Relaxed structures: Mg2Al2S2Se3

In Mg2Al2S2Se3, every Mg atom was replaced by Ca, Zn or Cd. Each began in the structure of Mg2Al2S2Se3, and the atoms and the lattice relaxed within its symmetry.

Mg2Al2S2Se3 (P-3m1), relaxed in r2SCAN+D3(BJ) (VASP):
{"group": "P-3m1", "cell": {"a": 3.8, "c": 15.629}, "sites": [["Al", "2d", "1/3", "2/3", 0.6762], ["Mg", "2d", "1/3", "2/3", 0.102], ["S", "2d", "1/3", "2/3", 0.8143], ["Se", "1a", 0, 0, 0], ["Se", "2d", "1/3", "2/3", 0.3927]]}

Mg2Al2S2Se3 (P-3m1), relaxed in rev-vdW-DF2 (VASP):
{"group": "P-3m1", "cell": {"a": 3.829, "c": 15.687}, "sites": [["Al", "2d", "1/3", "2/3", 0.6755], ["Mg", "2d", "1/3", "2/3", 0.1026], ["S", "2d", "1/3", "2/3", 0.8143], ["Se", "1a", 0, 0, 0], ["Se", "2d", "1/3", "2/3", 0.3949]]}

Ca2Al2S2Se3 (P-3m1), relaxed in r2SCAN+D3(BJ) (VASP):
{"group": "P-3m1", "cell": {"a": 3.957, "c": 16.257}, "sites": [["Al", "2d", "1/3", "2/3", 0.6635], ["Ca", "2d", "1/3", "2/3", 0.1094], ["S", "2d", "1/3", "2/3", 0.7959], ["Se", "1a", 0, 0, 0], ["Se", "2d", "1/3", "2/3", 0.3982]]}

Ca2Al2S2Se3 (P-3m1), relaxed in rev-vdW-DF2 (VASP):
{"group": "P-3m1", "cell": {"a": 3.977, "c": 16.264}, "sites": [["Al", "2d", "1/3", "2/3", 0.6636], ["Ca", "2d", "1/3", "2/3", 0.1092], ["S", "2d", "1/3", "2/3", 0.797], ["Se", "1a", 0, 0, 0], ["Se", "2d", "1/3", "2/3", 0.4001]]}

Zn2Al2S2Se3 (P-3m1), relaxed in r2SCAN+D3(BJ) (VASP):
{"group": "P-3m1", "cell": {"a": 3.751, "c": 15.462}, "sites": [["Al", "2d", "1/3", "2/3", 0.6795], ["S", "2d", "1/3", "2/3", 0.8195], ["Se", "1a", 0, 0, 0], ["Se", "2d", "1/3", "2/3", 0.3916], ["Zn", "2d", "1/3", "2/3", 0.1007]]}

Cd2Al2S2Se3 (P-3m1), relaxed in r2SCAN+D3(BJ) (VASP):
{"group": "P-3m1", "cell": {"a": 3.884, "c": 15.898}, "sites": [["Al", "2d", "1/3", "2/3", 0.6691], ["Cd", "2d", "1/3", "2/3", 0.1061], ["S", "2d", "1/3", "2/3", 0.8048], ["Se", "1a", 0, 0, 0], ["Se", "2d", "1/3", "2/3", 0.396]]}

Cd2Al2S2Se3 (P-3m1), relaxed in rev-vdW-DF2 (VASP):
{"group": "P-3m1", "cell": {"a": 3.913, "c": 15.955}, "sites": [["Al", "2d", "1/3", "2/3", 0.6687], ["Cd", "2d", "1/3", "2/3", 0.1064], ["S", "2d", "1/3", "2/3", 0.8052], ["Se", "1a", 0, 0, 0], ["Se", "2d", "1/3", "2/3", 0.398]]}

Cd2Al2S2Se3 (P-3m1), held on the lattice of Mg2Al2S2Se3, relaxed in r2SCAN+D3(BJ) (VASP):
{"group": "P-3m1", "cell": {"a": 3.8, "c": 15.631}, "sites": [["Al", "2d", "1/3", "2/3", 0.6636], ["Cd", "2d", "1/3", "2/3", 0.108], ["S", "2d", "1/3", "2/3", 0.8006], ["Se", "1a", 0, 0, 0], ["Se", "2d", "1/3", "2/3", 0.4037]]}

Cd2Al2S2Se3 (P-3m1), held on the lattice of Mg2Al2S2Se3, relaxed in rev-vdW-DF2 (VASP):
{"group": "P-3m1", "cell": {"a": 3.829, "c": 15.687}, "sites": [["Al", "2d", "1/3", "2/3", 0.6633], ["Cd", "2d", "1/3", "2/3", 0.1082], ["S", "2d", "1/3", "2/3", 0.8012], ["Se", "1a", 0, 0, 0], ["Se", "2d", "1/3", "2/3", 0.4055]]}
